Relaxed point defects in GaOF (Pnma)

Each is one defect in a periodic cell, named by the atoms that it adds and removes. Nearby atoms may have rearranged, and its site needn't be the most stable one. Unless it was free, the lattice is the bulk crystal's, which may come from another functional.

One interstitial H atom (F24Ga24HO24, charge +1), loosely relaxed in r2SCAN+rVV10:
73
Lattice="0 0 9.6464 0 9.1313 4.8232 -9.1633 0 4.8232" pbc="T T T"
Ga -3.128 0.757 2.573
F -4.947 0.761 3.326
O -2.601 2.252 3.57
F -0.351 3.776 3.935
F -0.376 6.852 3.945
F -0.392 0.755 3.98
Ga -7.705 0.757 4.647
Ga -1.386 2.339 4.949
Ga -1.461 5.338 5.033
O -1.983 3.79 5.943
O -1.981 6.856 5.972
O -6.574 0.759 6.136
O -1.783 0.758 6.14
O -6.571 3.8 6.123
F -4.186 2.164 6.362
F -4.197 5.306 6.362
H -1.052 0.76 6.789
Ga -6.07 2.283 7.067
Ga -6.032 5.322 7.055
Ga -3.109 3.808 7.425
Ga -3.115 6.854 7.448
Ga -3.268 0.758 7.524
F -4.946 3.749 8.117
F -5.04 0.765 8.244
F -4.938 6.853 8.151
O -2.592 2.277 8.357
O -2.578 5.324 8.368
O -2.602 8.396 8.396
O -7.208 2.285 8.539
O -7.156 5.328 8.535
O -7.171 8.369 8.538
F -0.376 0.752 8.63
F -0.37 3.798 8.772
F -0.352 6.87 8.754
Ga -7.654 0.757 9.488
Ga -7.666 3.817 9.482
Ga -7.696 6.85 9.464
Ga -1.46 2.286 9.833
Ga -1.385 8.309 9.772
Ga -1.459 5.31 9.854
F -8.783 5.312 10.541
F -8.795 8.411 10.526
F -8.784 2.256 10.596
O -1.974 0.758 10.758
O -1.977 3.793 10.797
O -1.986 6.857 10.765
O -6.567 6.846 10.943
O -6.544 0.757 10.963
O -6.547 3.795 10.955
F -4.183 2.275 11.179
F -4.194 5.334 11.183
F -4.189 8.495 11.185
Ga -6.023 2.277 11.905
Ga -6.03 5.325 11.877
Ga -6.072 8.364 11.886
Ga -3.105 6.84 12.249
Ga -3.117 3.794 12.269
F -4.943 6.896 12.934
F -4.94 3.792 12.974
O -2.578 5.323 13.193
O -2.597 8.371 13.182
O -7.172 2.276 13.361
O -7.154 5.319 13.358
O -7.204 8.361 13.363
Ga -7.69 3.797 14.285
Ga -7.668 6.828 14.305
Ga -1.459 8.362 14.655
F -8.797 2.227 15.347
F -8.783 5.344 15.366
F -8.784 8.386 15.419
O -6.545 6.85 15.777
F -4.185 8.376 16.005
Ga -6.025 8.367 16.727

One interstitial H atom (F24Ga24HO24, charge -1), loosely relaxed in r2SCAN+rVV10:
73
Lattice="0 0 9.6464 0 9.1313 4.8232 -9.1633 0 4.8232" pbc="T T T"
Ga -3.108 0.76 2.528
F -4.912 0.76 3.347
O -2.513 2.266 3.448
F -0.195 0.758 3.826
F -0.301 3.791 3.869
F -0.362 6.862 3.885
Ga -7.759 0.757 4.706
Ga -1.35 2.297 4.915
Ga -1.47 5.335 4.92
O -1.973 3.808 5.834
O -2.046 6.869 5.817
H -4.039 0.765 5.933
O -1.571 0.761 5.907
O -6.631 0.757 6.179
F -4.422 2.838 6.19
O -6.753 3.817 6.304
F -4.244 5.424 6.319
Ga -3.051 0.76 7.128
Ga -6.021 2.272 7.086
Ga -6.041 5.31 7.158
Ga -3.151 3.832 7.296
Ga -3.114 6.874 7.349
F -5.018 0.756 8.108
O -2.621 2.274 8.177
F -4.925 3.973 8.241
O -2.534 5.337 8.224
F -4.909 6.903 8.187
O -2.515 8.386 8.273
O -7.061 2.3 8.626
O -7.159 5.364 8.646
O -7.168 8.366 8.63
F -0.383 0.756 8.679
F -0.362 3.785 8.709
F -0.302 6.856 8.691
Ga -7.602 0.757 9.505
Ga -7.653 3.811 9.53
Ga -7.744 6.859 9.571
Ga -1.531 2.27 9.68
Ga -1.469 5.318 9.744
Ga -1.35 8.357 9.737
F -8.702 2.352 10.539
F -8.886 8.401 10.533
O -2.071 0.759 10.628
O -2.048 3.783 10.637
F -8.857 5.327 10.553
O -1.974 6.845 10.657
O -6.574 3.816 11.048
F -4.42 7.818 11.016
O -6.578 0.757 11.055
F -4.244 5.228 11.141
O -6.75 6.827 11.123
F -4.23 2.268 11.16
Ga -6.023 8.372 11.908
Ga -6.043 2.29 11.975
Ga -6.041 5.335 11.983
Ga -3.151 6.818 12.12
Ga -3.115 3.778 12.169
F -4.908 3.747 13.009
O -2.533 5.313 13.046
O -2.62 8.376 13
F -4.926 6.674 13.063
O -7.064 8.345 13.448
O -7.167 2.28 13.455
O -7.16 5.279 13.469
Ga -7.744 3.785 14.397
Ga -7.654 6.833 14.351
Ga -1.531 8.38 14.503
F -8.887 2.248 15.357
F -8.858 5.323 15.377
F -8.702 8.295 15.361
O -6.574 6.831 15.87
F -4.229 8.38 15.984
Ga -6.042 8.356 16.797

One interstitial H atom (F24Ga24HO24, atomic moments summing to 0.5 μB), loosely relaxed in r2SCAN+rVV10:
73
Lattice="0 0 9.6464 0 9.1313 4.8232 -9.1633 0 4.8232" pbc="T T T"
Ga -3.118 0.759 2.568
F -4.986 0.759 3.224
O -2.573 2.283 3.497
F -0.376 0.758 3.922
F -0.367 3.809 3.922
F -0.359 6.852 3.925
Ga -7.69 0.757 4.66
H -3.969 0.759 4.943
Ga -1.462 2.284 4.993
Ga -1.455 5.319 4.992
O -1.992 3.803 5.931
O -1.986 6.842 5.92
O -1.952 0.76 5.96
O -6.556 0.758 6.141
O -6.573 3.806 6.141
F -4.211 5.332 6.335
F -4.212 2.345 6.381
Ga -6.043 2.288 7.08
Ga -6.036 5.325 7.078
Ga -3.1 0.758 7.43
Ga -3.121 3.809 7.415
Ga -3.124 6.846 7.39
F -4.932 0.76 8.137
F -4.948 6.851 8.134
F -4.954 3.83 8.165
O -2.579 2.287 8.347
O -2.586 5.332 8.336
O -2.574 8.366 8.32
O -7.174 2.283 8.549
O -7.175 5.329 8.547
O -7.162 8.368 8.546
F -0.36 3.797 8.746
F -0.367 6.841 8.742
F -0.355 0.759 8.752
Ga -7.716 0.757 9.47
Ga -7.708 3.808 9.48
Ga -7.698 6.848 9.484
Ga -1.445 2.286 9.82
Ga -1.455 5.331 9.812
Ga -1.462 8.366 9.815
F -8.798 2.285 10.546
F -8.794 5.326 10.553
F -8.783 8.371 10.559
O -1.988 0.76 10.741
O -1.985 3.808 10.743
O -1.991 6.847 10.753
O -6.589 0.759 10.94
O -6.577 3.812 10.955
O -6.571 6.843 10.965
F -4.215 2.29 11.141
F -4.21 5.316 11.157
F -4.212 8.306 11.205
Ga -6.053 2.284 11.87
Ga -6.034 5.323 11.902
Ga -6.042 8.36 11.903
Ga -3.123 3.803 12.213
Ga -3.119 6.839 12.237
F -4.948 3.799 12.957
F -4.952 6.816 12.988
O -2.584 5.316 13.16
O -2.578 8.361 13.17
O -7.161 2.279 13.369
O -7.174 5.318 13.37
O -7.173 8.363 13.372
Ga -7.698 3.798 14.306
Ga -7.708 6.838 14.303
Ga -1.445 8.366 14.644
F -8.784 2.275 15.38
F -8.794 5.322 15.375
F -8.798 8.361 15.369
O -6.577 6.838 15.778
F -4.215 8.356 15.964
Ga -6.053 8.365 16.694
